Relaxed surfaces of CuMn2Pd6 (Immm)

Miller indices refer to the conventional cell with roughly a = 8.2 Å, b = 8.2 Å, c = 3.9 Å. A slab's termination, or an adsorbate's site, needn't be the most stable one. Unless it was free, the lattice is the bulk crystal's, which may come from another functional.

A (211) slab (8 Cu, 16 Mn and 48 Pd atoms), relaxed in r2SCAN:
72
Lattice="8.1483 0 0 -2.5334 12.1592 0 0 0 24.8925" pbc="T T F"
Pd 5.264 10.835 7.309
Pd -0.08 10.943 7.252
Cu 2.585 10.796 7.372
Pd 2.417 2.567 8.141
Pd 5.193 2.735 8.105
Mn -1.563 8.733 8.112
Pd 1.15 8.668 8.1
Pd 3.878 8.675 8.096
Mn -0.316 2.576 8.156
Pd 0.983 0.413 8.89
Mn 3.723 0.39 8.878
Pd 6.379 0.395 8.854
Mn 2.451 6.436 8.874
Pd 5.161 6.426 8.924
Pd -0.277 6.505 8.908
Pd 0.953 4.266 9.737
Pd 3.727 4.301 9.761
Cu 6.431 4.262 9.795
Cu 5.133 10.327 9.833
Pd -0.312 10.311 9.865
Pd 2.466 10.356 9.853
Mn 2.239 2.048 10.704
Pd 4.959 2.001 10.68
Pd -0.43 2.07 10.69
Mn 0.954 8.105 10.704
Pd 3.68 8.051 10.713
Pd 6.425 8.133 10.693
Pd 2.278 5.878 11.539
Mn 5.012 5.852 11.532
Mn 3.743 11.942 11.536
Pd -0.456 5.831 11.553
Pd -1.723 11.907 11.573
Pd 1.027 11.989 11.568
Cu 0.84 3.65 12.427
Pd 6.301 3.67 12.417
Pd 5.013 9.741 12.429
Pd 3.53 3.612 12.464
Cu -0.445 9.703 12.466
Pd 2.242 9.684 12.475
Pd 2.117 1.447 13.32
Pd 7.516 1.365 13.324
Pd 0.852 7.523 13.339
Mn 4.8 1.412 13.357
Mn 3.531 7.501 13.359
Pd 6.266 7.476 13.353
Mn -0.559 5.248 14.189
Pd 2.118 5.22 14.199
Pd 4.863 5.303 14.179
Mn -1.844 11.306 14.189
Pd 0.825 11.284 14.203
Pd 3.584 11.353 14.213
Pd 0.707 3.043 15.028
Pd 6.077 2.998 15.039
Cu 3.41 3.026 15.059
Cu 2.112 9.092 15.097
Pd 4.816 9.052 15.131
Pd -0.558 9.088 15.155
Pd 1.945 0.781 16.003
Pd 4.697 0.8 16.039
Mn 7.352 0.805 16.015
Pd 0.672 6.849 15.985
Pd 3.383 6.928 15.968
Mn 6.092 6.918 16.019
Mn 0.71 10.777 16.736
Mn 1.958 4.623 16.779
Pd -0.754 4.685 16.792
Pd 4.666 4.679 16.796
Pd 3.349 10.619 16.787
Pd -2.023 10.786 16.751
Cu 5.959 2.557 17.52
Pd 0.474 2.409 17.642
Pd 3.278 2.52 17.584

A (001) slab (6 Cu, 12 Mn and 36 Pd atoms), relaxed in r2SCAN:
54
Lattice="8.3634 0 0 0 8.3907 0 0 0 23.6054" pbc="T T F"
Pd -0.001 2.823 7.135
Pd 2.794 2.826 7.145
Pd 5.568 2.825 7.145
Pd -0.001 5.568 7.135
Pd 2.794 5.565 7.145
Pd 5.568 5.565 7.145
Mn 2.705 0 7.288
Mn 5.658 0 7.288
Cu 8.362 0 7.368
Pd 1.378 1.404 9.018
Pd 4.182 1.4 8.978
Pd 6.985 1.404 9.019
Mn 1.428 4.195 8.958
Cu 4.182 4.195 8.985
Mn 6.936 4.195 8.958
Pd 1.378 6.987 9.018
Pd 4.182 6.991 8.978
Pd 6.985 6.987 9.019
Mn 2.751 0 10.844
Mn 5.613 0 10.844
Cu 0 0 10.851
Pd 0 2.85 10.901
Pd 2.803 2.847 10.888
Pd 5.561 2.847 10.889
Pd 0 5.541 10.901
Pd 2.803 5.544 10.888
Pd 5.561 5.544 10.889
Pd 1.379 1.348 12.717
Pd 4.182 1.346 12.705
Pd 6.985 1.348 12.717
Pd 1.379 7.043 12.717
Pd 4.182 7.045 12.705
Pd 6.985 7.042 12.717
Mn 1.432 4.195 12.761
Cu 4.182 4.195 12.755
Mn 6.933 4.195 12.762
Cu 0 0 14.62
Mn 2.755 0 14.647
Mn 5.61 0 14.648
Pd 0 2.795 14.627
Pd 2.803 2.791 14.586
Pd 5.559 2.791 14.587
Pd 0 5.596 14.627
Pd 2.803 5.599 14.586
Pd 5.559 5.6 14.587
Cu 4.181 4.195 16.237
Mn 1.476 4.195 16.318
Mn 6.887 4.195 16.317
Pd 1.387 1.37 16.461
Pd 4.181 1.372 16.471
Pd 6.976 1.369 16.46
Pd 1.387 7.021 16.461
Pd 4.181 7.018 16.471
Pd 6.976 7.021 16.46

A (211) slab (4 Cu, 8 Mn and 24 Pd atoms), relaxed in r2SCAN with the first 12 atoms held:
36
Lattice="6.2102 0 0 1.662 7.977 0 0 0 23.9911" pbc="T T F"
Mn 6.601 3.711 10.638
Pd 5.995 1.061 10.653
Pd 7.164 6.336 10.666
Pd 2.793 4.521 11.523
Cu 3.361 7.149 11.545
Pd 2.267 1.8 11.567
Pd 5.275 5.26 12.437
Pd 5.768 7.962 12.424
Mn 4.669 2.61 12.451
Pd 0.412 0.742 13.308
Pd 0.905 3.444 13.295
Mn 1.511 6.094 13.28
Pd 3.513 3.257 7.223
Pd 3.077 0.508 7.254
Mn 4.163 5.816 7.286
Mn 5.484 1.347 7.991
Pd 6.045 3.971 8.033
Pd 6.566 6.64 8.013
Pd 1.644 2.147 8.871
Cu 2.221 4.782 8.898
Pd 2.776 7.409 8.863
Mn 3.555 0.212 9.804
Pd 4.148 2.872 9.792
Pd 4.627 5.594 9.806
Cu 2.815 1.571 14.167
Pd 3.398 4.18 14.158
Pd 3.924 6.913 14.152
Pd 5.251 2.362 15.12
Mn 5.799 4.986 15.122
Pd 6.414 7.644 15.104
Mn 0.959 0.482 15.909
Pd 1.497 3.139 15.919
Pd 2.024 5.815 15.913
Cu 3.83 3.967 16.636
Pd 3.31 1.318 16.691
Pd 4.513 6.542 16.757

A (101) slab (4 Cu, 8 Mn and 24 Pd atoms), relaxed in r2SCAN:
36
Lattice="6.2102 0 0 -0.5417 6.1865 0 0 0 26.7845" pbc="T T F"
Pd 1.265 0.678 7.247
Pd 5.103 4.867 7.247
Mn 3.178 2.779 7.327
Pd 0.749 3.124 8.219
Pd 2.622 5.168 8.219
Cu 5.08 1.036 8.324
Pd 2.688 1.372 9.448
Pd 4.536 3.389 9.448
Mn 0.183 5.522 9.419
Pd 0.176 1.7 10.546
Mn 2.106 3.76 10.517
Pd 3.99 5.863 10.546
Cu 3.971 2.051 11.7
Pd -0.323 4.141 11.711
Pd 1.515 6.147 11.711
Mn 5.816 0.361 12.79
Pd 1.565 2.419 12.818
Pd 3.395 4.416 12.818
Pd 3.424 0.716 13.966
Pd 5.254 2.713 13.966
Mn 1.003 4.771 13.995
Pd 0.931 0.992 15.073
Cu 2.847 3.081 15.085
Pd 4.762 5.172 15.073
Pd 0.433 3.432 16.239
Pd 2.287 5.456 16.239
Mn 4.713 1.372 16.268
Pd 2.283 1.744 17.336
Pd 4.131 3.76 17.336
Mn -0.116 5.796 17.365
Cu 1.739 4.097 18.461
Pd -0.141 2.009 18.565
Pd 3.655 6.151 18.565
Pd 1.716 0.265 19.538
Mn 3.641 2.354 19.457
Pd 5.554 4.454 19.538

A (011) slab (8 Cu, 16 Mn and 48 Pd atoms), relaxed in r2SCAN:
72
Lattice="8.3634 0 0 0 9.1825 0 0 0 27.9141" pbc="T T F"
Mn 2.695 0 7.48
Mn 5.668 0 7.48
Cu 0 0.06 7.551
Pd 4.181 2.01 8.284
Pd 0 6.72 8.289
Pd 2.793 6.68 8.301
Pd 5.57 6.68 8.301
Pd 1.381 2.057 8.356
Pd 6.982 2.057 8.356
Pd 0 4.23 9.242
Pd 2.805 4.184 9.255
Pd 5.558 4.184 9.255
Pd 1.377 8.692 9.613
Pd 4.182 8.656 9.56
Pd 6.986 8.692 9.613
Mn 1.434 6.146 10.534
Cu 4.181 6.143 10.547
Mn 6.929 6.146 10.534
Cu 0 1.539 10.573
Mn 2.762 1.553 10.552
Mn 5.601 1.553 10.552
Pd 1.372 3.559 11.545
Pd 4.181 3.583 11.547
Pd 6.991 3.559 11.545
Pd 0 8.109 11.897
Pd 2.807 8.128 11.877
Pd 5.556 8.128 11.877
Pd 1.379 1.096 12.818
Pd 4.181 1.109 12.817
Pd 6.984 1.096 12.818
Pd 0 5.585 12.802
Pd 2.798 5.609 12.79
Pd 5.565 5.609 12.79
Cu 0 3.106 13.839
Mn 2.745 3.115 13.829
Mn 5.618 3.115 13.829
Mn 1.437 7.537 14.085
Cu 4.181 7.547 14.075
Mn 6.926 7.537 14.085
Pd 0 0.36 15.097
Pd 2.802 0.374 15.096
Pd 5.561 0.374 15.096
Pd 1.384 5.044 15.124
Pd 6.979 5.044 15.124
Pd 4.181 5.067 15.112
Pd 1.375 2.524 16.037
Pd 4.181 2.543 16.017
Pd 6.988 2.524 16.037
Pd 0 7.07 16.367
Pd 2.809 7.093 16.369
Pd 5.554 7.093 16.369
Cu 4.181 9.113 17.341
Cu 0 4.509 17.367
Mn 2.748 4.507 17.38
Mn 5.615 4.507 17.38
Mn 1.42 9.099 17.362
Mn 6.943 9.099 17.362
Pd 2.804 1.96 18.301
Pd 5.559 1.96 18.301
Pd 0 1.996 18.354
Pd 4.181 6.422 18.672
Pd 1.376 6.468 18.659
Pd 6.987 6.468 18.659
Pd 4.181 3.932 19.625
Pd 1.389 3.973 19.613
Pd 6.974 3.973 19.613
Pd 0 8.642 19.63
Pd 2.801 8.595 19.558
Pd 5.562 8.595 19.558
Cu 4.182 1.41 20.363
Mn 1.486 1.47 20.434
Mn 6.877 1.47 20.434
